Relaxed structures from a DFT study of CH3C(CH3)OH adsorbed on Co(0001)

They can include metastable forms and reference structures, such as a clean host or a free molecule. Learned potentials proposed many of the starting structures, and made any amorphous part.

A slab (C3Co64H7O, net moment 103.4 μB), relaxed in rev-vdW-DF2 with the first 32 atoms held:
75
Lattice="9.913 0 0 -4.9565 8.5849 0 0 0 22.5" pbc="T T F"
Co 0 1.431 6
Co 2.478 1.431 6
Co 4.957 1.431 6
Co 7.435 1.431 6
Co -1.239 3.577 6
Co 1.239 3.577 6
Co 3.717 3.577 6
Co 6.196 3.577 6
Co -2.478 5.723 6
Co 0 5.723 6
Co 2.478 5.723 6
Co 4.957 5.723 6
Co -3.717 7.87 6
Co -1.239 7.87 6
Co 1.239 7.87 6
Co 3.717 7.87 6
Co 1.239 0.715 8.001
Co 3.717 0.715 8.001
Co 6.196 0.715 8.001
Co 8.674 0.715 8.001
Co 0 2.862 8.001
Co 2.478 2.862 8.001
Co 4.957 2.862 8.001
Co 7.435 2.862 8.001
Co -1.239 5.008 8.001
Co 1.239 5.008 8.001
Co 3.717 5.008 8.001
Co 6.196 5.008 8.001
Co -2.478 7.154 8.001
Co 0 7.154 8.001
Co 2.478 7.154 8.001
Co 4.957 7.154 8.001
Co 0.009 1.423 10.033
Co 2.484 1.426 10.034
Co 4.966 1.423 10.027
Co 7.443 1.442 10.043
Co -1.247 3.559 10.041
Co 1.246 3.573 10.034
Co 3.725 3.573 10.038
Co -2.485 5.711 10.044
Co 0.013 5.723 10.028
Co 2.49 5.721 10.038
Co -3.712 7.866 10.034
Co -1.23 7.861 10.03
Co 1.249 7.863 10.037
Co 3.724 7.862 10.038
Co 6.218 3.575 10.078
Co 4.978 5.711 10.057
Co -1.199 5.016 11.933
Co 1.244 0.713 11.98
Co 3.714 0.702 11.966
Co 6.206 0.701 11.957
Co 8.676 0.719 11.975
Co 4.933 2.838 11.962
Co 0.005 2.857 11.966
Co 2.47 2.855 11.976
Co 1.249 5.006 11.978
Co 3.707 5.008 11.975
Co -2.465 7.166 11.962
Co 0.005 7.153 11.982
Co 2.487 7.151 11.985
Co 4.958 7.167 11.978
Co 7.433 2.866 12.127
Co 6.205 5.009 12.066
C 7.08 3.274 14.078
O 6.538 4.66 14.11
H 5 2.567 14.193
H -2.64 5.28 14.305
H -0.789 3.901 14.553
H 6.233 1.361 14.657
C 5.979 2.43 14.699
H -1.156 2.207 14.926
C -1.573 3.224 14.927
H 5.83 2.724 15.756
H -1.814 3.499 15.974

A slab (C3Co64H7O, net moment 103.6 μB), relaxed in rev-vdW-DF2 with the first 32 atoms held:
75
Lattice="9.913 0 0 -4.9565 8.5849 0 0 0 22.5" pbc="T T F"
Co 0 1.431 6
Co 2.478 1.431 6
Co 4.957 1.431 6
Co 7.435 1.431 6
Co -1.239 3.577 6
Co 1.239 3.577 6
Co 3.717 3.577 6
Co 6.196 3.577 6
Co -2.478 5.723 6
Co 0 5.723 6
Co 2.478 5.723 6
Co 4.957 5.723 6
Co -3.717 7.87 6
Co -1.239 7.87 6
Co 1.239 7.87 6
Co 3.717 7.87 6
Co 1.239 0.715 8.001
Co 3.717 0.715 8.001
Co 6.196 0.715 8.001
Co 8.674 0.715 8.001
Co 0 2.862 8.001
Co 2.478 2.862 8.001
Co 4.957 2.862 8.001
Co 7.435 2.862 8.001
Co -1.239 5.008 8.001
Co 1.239 5.008 8.001
Co 3.717 5.008 8.001
Co 6.196 5.008 8.001
Co -2.478 7.154 8.001
Co 0 7.154 8.001
Co 2.478 7.154 8.001
Co 4.957 7.154 8.001
Co 0.005 1.423 10.031
Co 2.485 1.425 10.038
Co 4.963 1.427 10.034
Co 7.436 1.429 10.036
Co -1.233 3.566 10.03
Co 1.247 3.572 10.036
Co 3.725 3.574 10.038
Co 6.202 3.584 10.047
Co -2.471 5.719 10.05
Co 0.012 5.723 10.03
Co 2.488 5.723 10.031
Co -1.242 7.86 10.047
Co 1.241 7.869 10.036
Co 3.728 7.863 10.022
Co 4.97 5.733 10.066
Co -3.719 7.853 10.066
Co -1.186 4.977 11.95
Co 1.247 0.723 11.968
Co 3.728 0.715 11.976
Co 6.196 0.715 11.983
Co 8.666 0.721 11.963
Co 0.012 2.853 11.975
Co 2.485 2.857 11.979
Co 4.962 2.852 11.976
Co 7.449 2.852 11.979
Co 1.252 5.001 11.975
Co 3.714 4.996 11.968
Co 6.222 4.998 12.022
Co -2.457 7.136 12.022
Co 0.015 7.146 11.979
Co 2.469 7.158 11.963
Co 4.907 7.182 12.069
O -3.333 6.212 13.847
C 5.287 6.958 14.027
H 1.398 0.265 14.326
H 4.182 5.086 14.318
H -2.902 5.959 14.697
C 4.339 6.065 14.807
C -4.329 8.223 14.811
H 9.628 0.243 14.918
H 3.359 6.552 14.915
H 4.739 5.869 15.826
H -3.962 7.972 15.83
